Relaxed point defects in RbTe2Sc2Sb2Li3 (R3m)

Each is one defect in a periodic cell, named by the atoms that it adds and removes. Nearby atoms may have rearranged, and its site needn't be the most stable one. Unless it was free, the lattice is the bulk crystal's, which may come from another functional.

Li in place of one Te atom (Li22Rb7Sb14Sc14Te13, charge +3), relaxed in r2SCAN+rVV10:
70
Lattice="-10.9435 3.791 0 -2.1887 11.3729 0 -2.1887 -1.2637 -15.2932" pbc="T T T"
Rb -8.752 2.515 -15.22
Rb -4.376 2.543 -15.218
Rb -6.585 6.243 -15.211
Rb -10.932 6.29 -15.224
Rb -13.146 10.073 -15.233
Rb -8.87 10.093 -15.165
Rb -15.21 13.872 -15.179
Te -6.557 1.241 -12.675
Te -13.136 5.029 -12.696
Te -8.764 5.023 -12.669
Te -4.378 5.031 -12.669
Te -10.959 8.802 -12.671
Te -6.566 8.821 -12.748
Te -13.117 12.597 -12.686
Sc -10.962 3.759 -11.157
Sc -6.563 3.767 -11.158
Sc -8.753 7.559 -11.168
Sc -4.37 7.572 -11.167
Sc -10.938 11.34 -11.155
Sc -6.548 11.336 -11.168
Sc -13.134 7.544 -11.148
Sb -8.769 2.496 -9.494
Sb -4.354 2.483 -9.461
Sb -10.963 6.283 -9.452
Sb -6.554 6.32 -9.503
Sb -13.124 10.1 -9.466
Sb -8.734 10.063 -9.484
Sb -4.38 10.087 -9.463
Li -6.572 1.234 -8.815
Li -8.739 5.028 -8.827
Li -4.381 5.025 -8.808
Li -2.191 1.222 -8.657
Li -10.94 8.818 -8.742
Li -6.559 8.815 -8.679
Li -13.134 12.621 -8.684
Li -10.934 3.782 -7.782
Li -6.558 3.756 -7.776
Li -2.191 3.823 -7.778
Li -8.79 7.526 -7.779
Li -4.348 7.562 -7.791
Li -10.911 11.333 -7.779
Li -6.59 11.325 -7.778
Li -4.344 2.432 -6.67
Li -8.82 2.502 -6.73
Li -6.52 6.352 -6.729
Li -13.118 10.116 -6.666
Li -8.743 10.051 -6.691
Li -10.99 6.275 -6.632
Li -4.376 10.084 -6.649
Sb -8.675 5.067 -5.952
Sb -4.383 4.959 -5.92
Sb -8.838 12.64 -5.941
Sb -10.936 8.815 -5.841
Sb -6.525 8.844 -5.75
Sb -13.182 12.632 -5.737
Sb -2.194 1.155 -5.643
Sc -10.604 3.847 -4.354
Sc -4.391 7.294 -4.321
Sc -6.908 11.431 -4.347
Sc -6.584 3.784 -4.225
Sc -2.16 3.89 -4.235
Sc -8.707 7.601 -4.207
Sc -10.983 11.342 -4.198
Li -2.197 1.161 -2.892
Te -4.409 2.463 -2.586
Te -10.928 6.261 -2.593
Te -6.546 6.299 -2.631
Te -2.227 6.341 -2.61
Te -8.755 10.074 -2.601
Te -10.935 13.881 -2.625

Li in place of one Te atom (Li22Rb7Sb14Sc14Te13, charge +2, atomic moments summing to 0.4 μB), relaxed in r2SCAN+rVV10:
70
Lattice="-10.9435 3.791 0 -2.1887 11.3729 0 -2.1887 -1.2637 -15.2932" pbc="T T T"
Rb -6.58 6.306 -15.259
Rb -8.751 2.515 -15.239
Rb -4.378 2.545 -15.232
Rb -10.933 6.286 -15.238
Rb -13.14 10.077 -15.247
Rb -8.821 10.073 -15.22
Rb -15.259 13.853 -15.233
Te -6.561 1.234 -12.7
Te -13.136 5.024 -12.712
Te -8.756 5.028 -12.693
Te -4.383 5.036 -12.694
Te -10.954 8.808 -12.695
Te -6.568 8.827 -12.742
Te -13.126 12.604 -12.704
Sc -10.955 3.764 -11.161
Sc -6.561 3.764 -11.161
Sc -13.133 7.548 -11.154
Sc -8.755 7.559 -11.168
Sc -4.371 7.573 -11.166
Sc -10.938 11.343 -11.161
Sc -6.552 11.344 -11.166
Sb -8.766 2.499 -9.496
Sb -4.361 2.492 -9.474
Sb -10.957 6.287 -9.467
Sb -6.559 6.313 -9.505
Sb -13.128 10.098 -9.477
Sb -8.74 10.071 -9.489
Sb -4.379 10.093 -9.469
Li -6.571 1.237 -8.781
Li -8.744 5.028 -8.788
Li -4.381 5.028 -8.78
Li -2.192 1.234 -8.654
Li -10.942 8.82 -8.733
Li -6.563 8.817 -8.688
Li -13.133 12.619 -8.683
Li -10.938 3.778 -7.755
Li -8.785 7.532 -7.751
Li -4.357 7.567 -7.763
Li -6.583 11.33 -7.753
Li -6.56 3.757 -7.746
Li -2.19 3.813 -7.748
Li -10.917 11.333 -7.748
Li -8.801 2.497 -6.709
Li -4.351 2.455 -6.666
Li -6.54 6.335 -6.715
Li -13.121 10.11 -6.663
Li -8.744 10.058 -6.684
Li -10.977 6.281 -6.636
Li -4.376 10.096 -6.629
Sb -8.703 5.049 -5.915
Sb -4.383 4.989 -5.906
Sb -10.938 8.822 -5.853
Sb -8.806 12.626 -5.912
Sb -6.538 8.833 -5.788
Sb -13.169 12.623 -5.767
Sb -2.193 1.199 -5.704
Sc -10.699 3.799 -4.306
Sc -4.389 7.36 -4.303
Sc -6.819 11.384 -4.31
Sc -6.584 3.774 -4.223
Sc -2.17 3.861 -4.238
Sc -8.721 7.585 -4.211
Sc -10.967 11.341 -4.199
Li -2.189 1.053 -2.868
Te -4.392 2.481 -2.592
Te -10.935 6.288 -2.596
Te -6.545 6.307 -2.633
Te -2.217 6.342 -2.614
Te -8.767 10.069 -2.603
Te -10.921 13.871 -2.621

Li in place of one Sb atom (Li22Rb7Sb13Sc14Te14, charge +2), relaxed in r2SCAN+rVV10:
70
Lattice="-10.9435 3.791 0 -2.1887 11.3729 0 -2.1887 -1.2637 -15.2932" pbc="T T T"
Rb -8.824 2.609 -15.287
Rb -4.379 2.536 -15.215
Te -13.126 5.017 -12.756
Te -4.392 5.086 -12.751
Te -10.915 8.845 -12.754
Te -6.582 8.84 -12.763
Te -6.585 1.268 -12.737
Te -8.761 5.077 -12.74
Te -13.14 12.628 -12.726
Sc -10.945 3.779 -11.199
Sc -6.574 3.815 -11.2
Sc -13.128 7.583 -11.243
Sc -8.734 7.599 -11.197
Sc -4.402 7.598 -11.191
Sc -10.929 11.372 -11.191
Sc -6.571 11.355 -11.203
Sb -4.37 2.543 -9.569
Sb -10.954 6.323 -9.561
Sb -13.125 10.098 -9.564
Sb -8.753 2.534 -9.548
Sb -4.4 10.088 -9.451
Sb -6.58 6.361 -9.442
Sb -8.719 10.11 -9.447
Li -6.567 1.319 -8.802
Li -2.191 1.273 -8.83
Li -8.795 5.036 -8.806
Li -4.376 5.053 -8.828
Li -10.95 8.847 -8.817
Li -13.091 12.608 -8.802
Li -6.567 8.854 -8.693
Li -8.842 7.534 -7.863
Li -11.055 3.712 -7.756
Li -2.195 3.798 -7.842
Li -4.283 7.517 -7.841
Li -6.574 11.5 -7.848
Li -6.579 3.946 -7.722
Li -10.802 11.311 -7.721
Li -8.755 2.52 -6.761
Li -4.39 2.599 -6.769
Li -10.984 6.288 -6.775
Li -13.074 10.089 -6.767
Li -6.574 6.689 -6.382
Li -8.429 9.933 -6.384
Li -4.701 9.927 -6.427
Sb -2.234 1.254 -5.942
Sb -8.76 5.06 -5.94
Sb -4.372 5.11 -5.941
Sb -10.904 8.83 -5.93
Sb -13.144 12.619 -5.944
Sb -8.733 12.633 -5.942
Sc -10.953 3.74 -4.305
Sc -6.614 3.821 -4.292
Sc -2.178 3.79 -4.298
Sc -10.898 11.409 -4.291
Sc -9.116 7.365 -4.186
Sc -4.002 7.393 -4.18
Sc -6.567 11.809 -4.177
Li -6.56 8.866 -4.001
Te -6.563 6.426 -2.858
Te -8.677 10.076 -2.844
Te -4.459 10.069 -2.821
Te -10.943 13.912 -2.696
Te -4.406 2.747 -2.6
Te -11.098 6.199 -2.594
Te -2.001 6.246 -2.602
Rb -8.764 7.587 -0.034
Rb -4.396 7.566 -0.037
Rb -2.221 11.264 -0.011
Rb -10.849 11.393 -0.002
Rb -6.559 11.401 -0.036

Li in place of one Sb atom (Li22Rb7Sb13Sc14Te14, charge +4), relaxed in r2SCAN+rVV10:
70
Lattice="-10.9435 3.791 0 -2.1887 11.3729 0 -2.1887 -1.2637 -15.2932" pbc="T T T"
Rb -8.829 2.598 -15.284
Rb -10.999 6.302 -15.27
Rb -6.526 6.296 -15.265
Rb -4.414 9.998 -15.266
Rb -13.043 10.141 -15.276
Rb -8.73 10.165 -15.26
Rb -4.372 2.521 -15.19
Te -6.604 1.272 -12.728
Te -13.117 5.013 -12.73
Te -8.75 5.058 -12.739
Te -4.378 5.058 -12.739
Te -6.582 8.835 -12.685
Te -10.926 8.857 -12.747
Te -13.128 12.64 -12.721
Sc -4.389 0.055 -11.247
Sc -10.922 3.788 -11.197
Sc -6.566 3.79 -11.196
Sc -4.33 7.55 -11.243
Sc -13.12 7.576 -11.231
Sc -8.807 7.552 -11.246
Sc -10.952 11.381 -11.195
Sb -4.371 2.541 -9.553
Sb -8.749 2.532 -9.526
Sb -10.95 6.313 -9.547
Sb -13.12 10.094 -9.547
Sb -4.376 10.105 -9.45
Sb -6.571 6.321 -9.435
Li -6.567 8.846 -9.445
Sb -8.75 10.116 -9.435
Li -6.571 1.304 -8.795
Li -2.183 1.284 -8.813
Li -8.785 5.031 -8.791
Li -4.364 5.034 -8.799
Li -10.965 8.838 -8.795
Li -13.094 12.62 -8.811
Li -8.824 7.546 -8.002
Li -4.296 7.532 -7.994
Li -6.559 11.462 -8.001
Li -10.989 3.754 -7.795
Li -6.573 3.842 -7.773
Li -2.188 3.788 -7.817
Li -10.896 11.356 -7.783
Li -4.386 2.574 -6.771
Li -10.974 6.286 -6.765
Li -13.084 10.082 -6.761
Li -8.756 2.523 -6.739
Li -6.562 6.421 -6.601
Li -4.48 10.048 -6.603
Li -8.665 10.064 -6.607
Sb -2.247 1.246 -5.912
Sb -8.766 5.073 -5.908
Sb -4.362 5.099 -5.906
Sb -10.899 8.802 -5.895
Sb -13.155 12.608 -5.921
Sb -8.726 12.631 -5.915
Sc -10.917 3.754 -4.298
Sc -6.614 3.777 -4.285
Sc -2.184 3.777 -4.266
Sc -10.938 11.427 -4.287
Sc -9.137 7.356 -4.114
Sc -3.991 7.361 -4.117
Sc -6.573 11.821 -4.111
Te -6.567 6.355 -2.838
Te -8.739 10.113 -2.824
Te -4.406 10.092 -2.823
Li -6.576 8.851 -2.725
Te -10.954 13.907 -2.699
Te -4.395 2.74 -2.563
Te -11.109 6.184 -2.568
Te -1.996 6.227 -2.569

Li in place of one Sb atom (Li22Rb7Sb13Sc14Te14, charge +3, atomic moments summing to 0.3 μB), relaxed in r2SCAN+rVV10:
70
Lattice="-10.9435 3.791 0 -2.1887 11.3729 0 -2.1887 -1.2637 -15.2932" pbc="T T T"
Rb -8.825 2.591 -15.273
Rb -4.395 10.007 -15.283
Rb -13.052 10.135 -15.275
Rb -4.377 2.524 -15.197
Te -6.58 8.835 -12.751
Te -6.591 1.258 -12.728
Te -13.12 5.01 -12.741
Te -8.752 5.069 -12.734
Te -4.393 5.075 -12.743
Te -10.918 8.85 -12.749
Te -13.139 12.632 -12.714
Sc -10.932 3.784 -11.199
Sc -6.57 3.794 -11.2
Sc -13.124 7.578 -11.244
Sc -8.749 7.587 -11.217
Sc -4.388 7.581 -11.211
Sc -10.943 11.373 -11.193
Sc -6.571 11.364 -11.221
Sb -4.369 2.538 -9.566
Sb -10.95 6.317 -9.557
Sb -13.125 10.094 -9.558
Sb -8.752 2.531 -9.537
Sb -6.578 6.344 -9.436
Sb -8.727 10.109 -9.438
Sb -4.392 10.09 -9.448
Li -6.566 8.847 -8.917
Li -6.569 1.314 -8.805
Li -2.185 1.274 -8.831
Li -8.794 5.03 -8.801
Li -4.372 5.039 -8.825
Li -10.958 8.842 -8.821
Li -13.088 12.607 -8.811
Li -8.855 7.531 -7.925
Li -4.27 7.51 -7.909
Li -6.569 11.499 -7.917
Li -11.037 3.718 -7.773
Li -2.192 3.79 -7.847
Li -6.577 3.914 -7.74
Li -10.824 11.316 -7.742
Li -8.757 2.518 -6.755
Li -4.39 2.59 -6.774
Li -10.984 6.279 -6.773
Li -13.074 10.081 -6.767
Li -4.633 9.96 -6.478
Li -6.569 6.603 -6.449
Li -8.496 9.969 -6.438
Sb -2.243 1.246 -5.93
Sb -8.761 5.064 -5.923
Sb -4.369 5.105 -5.927
Sb -10.9 8.812 -5.916
Sb -13.152 12.612 -5.934
Sb -8.731 12.629 -5.931
Sc -10.936 3.743 -4.3
Sc -6.615 3.796 -4.289
Sc -2.184 3.781 -4.284
Sc -10.917 11.417 -4.289
Sc -9.135 7.35 -4.15
Sc -3.991 7.372 -4.151
Sc -6.569 11.822 -4.145
Li -6.568 8.853 -3.448
Te -6.565 6.372 -2.833
Te -8.715 10.096 -2.821
Te -4.422 10.085 -2.804
Te -10.946 13.903 -2.698
Te -4.401 2.745 -2.581
Te -11.109 6.189 -2.581
Te -1.996 6.232 -2.588
Rb -8.773 7.582 -0.009
Rb -4.382 7.563 -0.015
Rb -6.558 11.4 -0.013

Li in place of one Sc atom (Li22Rb7Sb14Sc13Te14, charge -2), loosely relaxed in r2SCAN+rVV10:
70
Lattice="-10.9435 3.791 0 -2.1887 11.3729 0 -2.1887 -1.2637 -15.2932" pbc="T T T"
Rb -8.755 2.458 -15.291
Rb -4.376 2.527 -15.279
Rb -13.188 10.136 -15.29
Rb -10.921 6.331 -15.244
Rb -6.596 6.334 -15.236
Rb -8.742 10.074 -15.246
Te -6.551 1.252 -12.704
Te -8.752 4.959 -12.743
Te -4.399 5.04 -12.708
Te -13.13 5.078 -12.704
Te -11.013 8.892 -12.74
Te -6.49 8.884 -12.744
Te -13.128 12.626 -12.683
Li -8.757 7.579 -11.328
Sc -10.915 3.823 -11.171
Sc -6.582 3.825 -11.155
Sc -13.092 7.586 -11.165
Sc -4.411 7.585 -11.164
Sc -10.919 11.337 -11.168
Sc -6.579 11.334 -11.161
Sb -8.762 2.531 -9.494
Sb -4.373 2.528 -9.507
Sb -10.994 6.291 -9.485
Sb -6.525 6.29 -9.485
Sb -13.116 10.114 -9.499
Sb -4.376 10.097 -9.486
Sb -8.748 10.169 -9.484
Li -8.76 5.075 -8.789
Li -10.918 8.832 -8.795
Li -6.589 8.828 -8.796
Li -2.22 1.24 -8.709
Li -6.57 1.303 -8.704
Li -4.346 5.039 -8.714
Li -13.132 12.633 -8.725
Li -8.751 7.578 -7.865
Li -10.949 3.807 -7.755
Li -10.92 11.365 -7.755
Li -6.563 3.825 -7.747
Li -2.162 3.773 -7.75
Li -4.396 7.569 -7.75
Li -6.595 11.359 -7.746
Li -8.753 2.527 -6.675
Li -4.376 2.526 -6.681
Li -10.942 6.315 -6.691
Li -6.566 6.318 -6.686
Li -13.13 10.106 -6.679
Li -8.757 10.106 -6.687
Li -4.378 10.11 -6.673
Sb -8.758 5.051 -5.867
Sb -10.948 8.84 -5.869
Sb -6.567 8.842 -5.869
Sb -13.134 12.631 -5.86
Sb -2.195 1.258 -5.843
Sb -4.372 5.048 -5.846
Sb -8.755 12.639 -5.845
Sc -10.945 3.795 -4.213
Sc -6.566 3.792 -4.211
Sc -2.187 3.789 -4.208
Sc -8.754 7.584 -4.226
Sc -4.386 7.582 -4.21
Sc -10.945 11.364 -4.216
Sc -6.569 11.365 -4.206
Te -4.37 2.52 -2.61
Te -10.926 6.333 -2.615
Te -6.569 6.32 -2.613
Te -2.193 6.322 -2.613
Te -8.753 10.108 -2.604
Te -4.373 10.111 -2.604
Te -10.94 13.902 -2.627
Rb -10.881 3.826 -0.003

Sc in place of one Te atom (Li21Rb7Sb14Sc15Te13, charge +1, atomic moments summing to 1.4 μB), relaxed in r2SCAN+rVV10:
70
Lattice="-10.9435 3.791 0 -2.1887 11.3729 0 -2.1887 -1.2637 -15.2932" pbc="T T T"
Rb -13.148 10.075 -15.254
Rb -8.755 2.549 -15.231
Rb -4.375 2.587 -15.227
Rb -10.914 6.287 -15.237
Rb -8.887 10.05 -15.188
Rb -15.189 13.827 -15.202
Te -6.555 1.237 -12.713
Te -13.138 5.026 -12.721
Te -8.746 5.047 -12.711
Te -4.395 5.055 -12.709
Te -10.965 8.799 -12.694
Te -6.565 8.844 -12.726
Te -13.115 12.607 -12.697
Sc -10.947 3.78 -11.162
Sc -6.558 3.77 -11.165
Sc -8.752 7.564 -11.163
Sc -4.369 7.579 -11.157
Sc -10.93 11.342 -11.156
Sc -6.549 11.357 -11.159
Sc -13.146 7.553 -11.147
Sb -8.76 2.509 -9.517
Sb -4.365 2.499 -9.478
Sb -10.958 6.29 -9.472
Sb -6.553 6.309 -9.52
Sb -13.127 10.092 -9.487
Sb -8.745 10.079 -9.502
Sb -4.37 10.103 -9.469
Li -6.576 1.241 -8.769
Li -8.74 5.034 -8.782
Li -4.377 5.034 -8.741
Li -10.94 8.82 -8.721
Li -6.562 8.817 -8.723
Li -13.124 12.615 -8.71
Li -2.195 1.241 -8.638
Li -10.934 3.77 -7.753
Li -6.562 3.762 -7.725
Li -2.187 3.802 -7.698
Li -8.764 7.538 -7.724
Li -4.351 7.587 -7.723
Li -10.942 11.341 -7.723
Li -6.59 11.324 -7.732
Li -8.791 2.515 -6.725
Li -6.533 6.319 -6.728
Li -13.125 10.082 -6.657
Li -8.767 10.069 -6.693
Li -4.366 2.472 -6.645
Li -10.962 6.28 -6.633
Li -4.373 10.095 -6.578
Sb -4.385 5.013 -5.887
Sb -8.694 5.06 -5.935
Sb -10.937 8.815 -5.864
Sb -6.563 8.809 -5.864
Sb -8.82 12.634 -5.93
Sb -13.137 12.588 -5.841
Sb -2.192 1.209 -5.725
Sc -10.665 3.686 -4.312
Sc -6.594 3.779 -4.256
Sc -4.395 7.483 -4.26
Sc -6.866 11.284 -4.328
Sc -2.191 3.848 -4.241
Sc -8.709 7.577 -4.245
Sc -10.976 11.329 -4.222
Sc -2.193 0.839 -2.821
Te -4.432 2.536 -2.576
Te -10.892 6.324 -2.597
Te -6.547 6.313 -2.635
Te -2.217 6.352 -2.614
Te -8.809 10.044 -2.589
Te -10.873 13.837 -2.601
Rb -4.396 7.672 -0.034

Sc in place of one Te atom (Li21Rb7Sb14Sc15Te13, charge +3), relaxed in r2SCAN+rVV10:
70
Lattice="-10.9435 3.791 0 -2.1887 11.3729 0 -2.1887 -1.2637 -15.2932" pbc="T T T"
Rb -8.837 2.458 -15.215
Rb -4.495 2.62 -15.204
Rb -13.108 2.655 -15.189
Rb -6.678 6.245 -15.187
Rb -10.916 6.393 -15.161
Rb -13.18 10.11 -15.216
Rb -8.785 10.164 -15.218
Te -6.577 8.848 -12.758
Te -6.586 1.261 -12.672
Te -8.776 5.032 -12.661
Te -13.157 5.072 -12.709
Te -4.403 5.057 -12.672
Te -10.947 8.868 -12.678
Te -13.151 12.634 -12.669
Sc -10.975 3.799 -11.157
Sc -13.136 7.576 -11.175
Sc -8.758 7.594 -11.174
Sc -4.393 7.591 -11.18
Sc -6.566 11.363 -11.183
Sc -6.57 3.781 -11.149
Sc -10.943 11.371 -11.139
Sb -8.754 2.54 -9.483
Sb -4.351 2.477 -9.467
Sb -10.974 6.316 -9.465
Sb -6.561 6.358 -9.51
Sb -13.139 10.09 -9.502
Sb -8.726 10.082 -9.452
Sb -4.399 10.116 -9.484
Li -6.585 1.255 -8.782
Li -4.403 5.032 -8.843
Li -8.743 5.067 -8.821
Li -13.131 12.633 -8.849
Li -10.95 8.855 -8.733
Li -2.175 1.229 -8.626
Li -6.543 8.83 -8.636
Li -2.217 3.818 -7.859
Li -10.896 3.783 -7.754
Li -6.536 3.78 -7.757
Li -8.817 7.544 -7.811
Li -4.292 7.569 -7.811
Li -6.605 11.331 -7.826
Li -10.961 11.369 -7.723
Li -6.491 6.426 -6.755
Li -4.291 2.36 -6.665
Li -8.771 2.61 -6.671
Li -11.023 6.31 -6.675
Li -13.161 10.005 -6.696
Li -4.356 10.124 -6.723
Li -8.715 10.062 -6.629
Sb -4.419 4.862 -5.967
Sb -8.647 5.198 -5.973
Sb -13.107 12.544 -6.022
Sb -8.821 12.65 -5.903
Sb -10.957 8.836 -5.831
Sb -6.431 8.913 -5.624
Sb -2.136 1.126 -5.53
Sc -10.972 11.331 -4.269
Sc -6.642 3.757 -4.229
Sc -2.236 3.824 -4.183
Sc -4.639 7.035 -4.249
Sc -8.728 7.725 -4.16
Sc -6.83 11.541 -4.223
Sc -10.566 4.47 -4.106
Sc -3.248 9.533 -3.622
Te -11.193 13.876 -2.674
Te -4.444 2.563 -2.593
Te -2.301 6.539 -2.63
Te -8.777 10.197 -2.565
Te -6.728 6.211 -2.533
Te -10.982 6.671 -2.443

Sc in place of one Te atom (Li21Rb7Sb14Sc15Te13, charge +5), relaxed in r2SCAN+rVV10:
70
Lattice="-10.9435 3.791 0 -2.1887 11.3729 0 -2.1887 -1.2637 -15.2932" pbc="T T T"
Rb -8.751 2.531 -15.18
Rb -4.385 2.515 -15.166
Rb -13.034 2.563 -15.163
Rb -10.932 6.33 -15.163
Rb -13.149 10.104 -15.169
Rb -6.573 6.211 -15.142
Rb -8.839 10.186 -15.142
Te -13.134 5.059 -12.67
Te -6.568 8.838 -12.739
Te -13.114 12.628 -12.67
Te -6.58 1.277 -12.621
Te -4.372 5.037 -12.628
Te -8.753 5.057 -12.627
Te -10.946 8.847 -12.64
Sc -10.955 3.792 -11.18
Sc -13.115 7.57 -11.152
Sc -8.744 7.604 -11.174
Sc -4.364 7.589 -11.196
Sc -6.559 11.354 -11.196
Sc -6.567 3.797 -11.142
Sc -10.954 11.368 -11.148
Sb -8.795 2.528 -9.46
Sb -4.347 2.491 -9.466
Sb -6.542 6.373 -9.474
Sb -4.381 10.107 -9.517
Sb -10.965 6.32 -9.442
Sb -13.12 10.145 -9.435
Sb -8.72 10.082 -9.441
Li -6.586 1.277 -8.91
Li -4.378 5.03 -8.906
Li -8.724 5.072 -8.905
Li -10.941 8.85 -8.751
Li -2.189 1.241 -8.714
Li -6.54 8.852 -8.681
Li -13.149 12.658 -8.707
Li -10.894 3.867 -7.876
Li -4.331 7.516 -7.868
Li -6.639 11.379 -7.88
Li -6.564 3.785 -7.79
Li -2.194 3.869 -7.832
Li -8.816 7.54 -7.846
Li -10.871 11.344 -7.827
Li -4.375 10.11 -6.917
Li -4.334 2.399 -6.699
Li -8.894 2.546 -6.685
Li -6.486 6.436 -6.708
Li -11.014 6.308 -6.629
Li -8.706 10.049 -6.633
Li -13.113 10.167 -6.629
Sb -4.371 4.907 -6
Sb -8.644 5.156 -5.997
Sb -8.898 12.681 -6.003
Sb -10.946 8.845 -5.827
Sb -2.19 1.117 -5.571
Sb -13.269 12.699 -5.551
Sb -6.439 8.921 -5.547
Sc -6.569 3.803 -4.202
Sc -10.418 4.096 -4.202
Sc -4.378 6.962 -4.187
Sc -7.108 11.689 -4.19
Sc -2.143 3.796 -4.148
Sc -8.79 7.63 -4.126
Sc -4.392 10.119 -4.067
Sc -10.963 11.318 -4.147
Te -4.387 2.589 -2.584
Te -6.61 6.291 -2.578
Te -10.945 6.357 -2.556
Te -10.901 13.887 -2.601
Te -2.165 6.294 -2.546
Te -8.787 10.112 -2.535

Sc in place of one Te atom (Li21Rb7Sb14Sc15Te13, charge +2, atomic moments summing to 1.7 μB), relaxed in r2SCAN+rVV10:
70
Lattice="-10.9435 3.791 0 -2.1887 11.3729 0 -2.1887 -1.2637 -15.2932" pbc="T T T"
Rb -6.584 6.355 -15.275
Rb -8.761 2.544 -15.218
Rb -4.376 2.597 -15.208
Rb -10.91 6.29 -15.217
Rb -13.147 10.074 -15.237
Rb -8.893 10.062 -15.174
Rb -15.191 13.831 -15.185
Te -6.56 1.239 -12.697
Te -13.139 5.029 -12.709
Te -8.751 5.041 -12.692
Te -4.392 5.053 -12.687
Te -10.965 8.804 -12.676
Te -6.569 8.84 -12.731
Te -13.112 12.604 -12.685
Sc -10.951 3.777 -11.161
Sc -6.56 3.77 -11.161
Sc -8.754 7.564 -11.161
Sc -4.369 7.58 -11.159
Sc -10.931 11.343 -11.152
Sc -6.55 11.352 -11.162
Sc -13.143 7.551 -11.147
Sb -8.765 2.509 -9.507
Sb -4.365 2.494 -9.472
Sb -10.96 6.291 -9.467
Sb -6.553 6.316 -9.515
Sb -13.127 10.095 -9.477
Sb -8.741 10.077 -9.491
Sb -4.374 10.101 -9.471
Li -6.579 1.24 -8.781
Li -8.741 5.039 -8.797
Li -4.38 5.032 -8.769
Li -2.195 1.238 -8.652
Li -10.94 8.821 -8.726
Li -6.559 8.819 -8.719
Li -13.129 12.618 -8.712
Li -10.934 3.775 -7.776
Li -6.564 3.76 -7.75
Li -4.349 7.581 -7.758
Li -6.591 11.321 -7.755
Li -2.187 3.802 -7.728
Li -8.768 7.544 -7.741
Li -10.938 11.341 -7.734
Li -4.367 2.449 -6.664
Li -8.802 2.52 -6.733
Li -6.526 6.332 -6.738
Li -13.123 10.079 -6.663
Li -8.758 10.069 -6.693
Li -10.967 6.283 -6.641
Li -4.368 10.091 -6.622
Sb -4.393 4.978 -5.913
Sb -8.686 5.078 -5.943
Sb -10.931 8.814 -5.854
Sb -8.836 12.645 -5.933
Sb -6.535 8.828 -5.821
Sb -13.162 12.596 -5.8
Sb -2.19 1.191 -5.716
Sc -10.609 3.733 -4.327
Sc -6.606 3.785 -4.253
Sc -4.387 7.34 -4.319
Sc -6.912 11.329 -4.328
Sc -2.176 3.844 -4.23
Sc -8.697 7.592 -4.237
Sc -10.976 11.329 -4.21
Sc -2.187 0.899 -2.848
Te -4.44 2.537 -2.572
Te -10.88 6.325 -2.578
Te -6.54 6.312 -2.635
Te -2.226 6.358 -2.612
Te -8.802 10.049 -2.583
Te -10.883 13.847 -2.598

Sc in place of one Te atom (Li21Rb7Sb14Sc15Te13, charge +4, atomic moments summing to 0.7 μB), relaxed in r2SCAN+rVV10:
70
Lattice="-10.9435 3.791 0 -2.1887 11.3729 0 -2.1887 -1.2637 -15.2932" pbc="T T T"
Rb -8.742 2.535 -15.2
Rb -4.38 2.51 -15.193
Rb -13.04 2.552 -15.204
Rb -6.562 6.226 -15.185
Rb -10.935 6.325 -15.195
Rb -13.141 10.103 -15.194
Rb -8.838 10.179 -15.167
Te -13.133 5.054 -12.675
Te -6.565 8.841 -12.746
Te -13.115 12.632 -12.678
Te -6.57 1.278 -12.629
Te -4.367 5.042 -12.639
Te -8.749 5.057 -12.64
Te -10.944 8.844 -12.646
Sc -10.955 3.791 -11.173
Sc -8.744 7.599 -11.165
Sc -4.366 7.591 -11.186
Sc -6.557 11.355 -11.183
Sc -6.565 3.804 -11.141
Sc -13.118 7.567 -11.145
Sc -10.953 11.37 -11.149
Sb -8.795 2.527 -9.47
Sb -4.347 2.494 -9.47
Sb -6.542 6.372 -9.479
Sb -4.379 10.106 -9.505
Sb -10.965 6.314 -9.443
Sb -13.12 10.143 -9.442
Sb -8.721 10.083 -9.449
Li -6.584 1.278 -8.893
Li -4.38 5.031 -8.866
Li -8.723 5.068 -8.869
Li -2.191 1.239 -8.68
Li -10.941 8.846 -8.74
Li -6.539 8.852 -8.653
Li -13.15 12.657 -8.676
Li -6.569 3.795 -7.768
Li -10.898 3.862 -7.839
Li -2.194 3.873 -7.804
Li -8.817 7.535 -7.814
Li -4.327 7.515 -7.827
Li -10.875 11.343 -7.814
Li -6.635 11.377 -7.836
Li -4.371 10.105 -6.873
Li -4.343 2.415 -6.696
Li -8.901 2.557 -6.69
Li -6.486 6.427 -6.692
Li -11.009 6.301 -6.613
Li -8.718 10.06 -6.632
Li -13.114 10.166 -6.617
Sb -4.366 4.916 -5.981
Sb -8.647 5.146 -5.983
Sb -8.915 12.7 -6.009
Sb -10.946 8.841 -5.825
Sb -2.206 1.124 -5.607
Sb -6.461 8.928 -5.597
Sb -13.261 12.696 -5.597
Sc -7.095 11.682 -4.268
Sc -6.568 3.826 -4.211
Sc -2.148 3.777 -4.163
Sc -10.481 4.017 -4.229
Sc -4.345 7.062 -4.222
Sc -8.768 7.616 -4.15
Sc -10.992 11.344 -4.159
Sc -4.436 10.128 -3.928
Te -4.378 2.544 -2.597
Te -10.943 6.326 -2.584
Te -6.578 6.308 -2.586
Te -2.159 6.289 -2.553
Te -8.753 10.115 -2.568
Te -10.891 13.884 -2.599
